Relaxed crystal structures

EuAgAs (P63/mmc), relaxed in PBE:
{"group": "P6_3/mmc", "cell": {"a": 4.547, "c": 8.012}, "sites": [["Eu", "2a", 0, 0, 0], ["Ag", "2c", "1/3", "2/3", 0.25], ["As", "2d", "1/3", "2/3", 0.75]]}

LiYbAs (P63/mmc), relaxed in PBE:
{"group": "P6_3/mmc", "cell": {"a": 4.361, "c": 7.282}, "sites": [["Yb", "2a", 0, 0, 0], ["Li", "2c", "1/3", "2/3", 0.25], ["As", "2d", "1/3", "2/3", 0.75]]}

NdNiAs (P63/mmc), relaxed in PBE:
{"group": "P6_3/mmc", "cell": {"a": 4.117, "c": 8.108}, "sites": [["Nd", "2a", 0, 0, 0], ["Ni", "2c", "1/3", "2/3", 0.25], ["As", "2d", "1/3", "2/3", 0.75]]}

LaMgAs (P63/mmc), relaxed in PBE:
{"group": "P6_3/mmc", "cell": {"a": 4.43, "c": 8.792}, "sites": [["La", "2a", 0, 0, 0], ["Mg", "2c", "1/3", "2/3", 0.25], ["As", "2d", "1/3", "2/3", 0.75]]}

LiCaAs (P63/mmc), relaxed in PBE:
{"group": "P6_3/mmc", "cell": {"a": 4.383, "c": 7.539}, "sites": [["Ca", "2a", 0, 0, 0], ["Li", "2c", "1/3", "2/3", 0.25], ["As", "2d", "1/3", "2/3", 0.75]]}

LaNiAs (I41md), no spin, relaxed in PBE:
{"group": "I4_1md", "cell": {"a": 4.153, "c": 14.442}, "sites": [["La", "4a", 0, 0, 0], ["Ni", "4a", 0, 0, 0.5859], ["As", "4a", 0, 0, 0.4179]]}
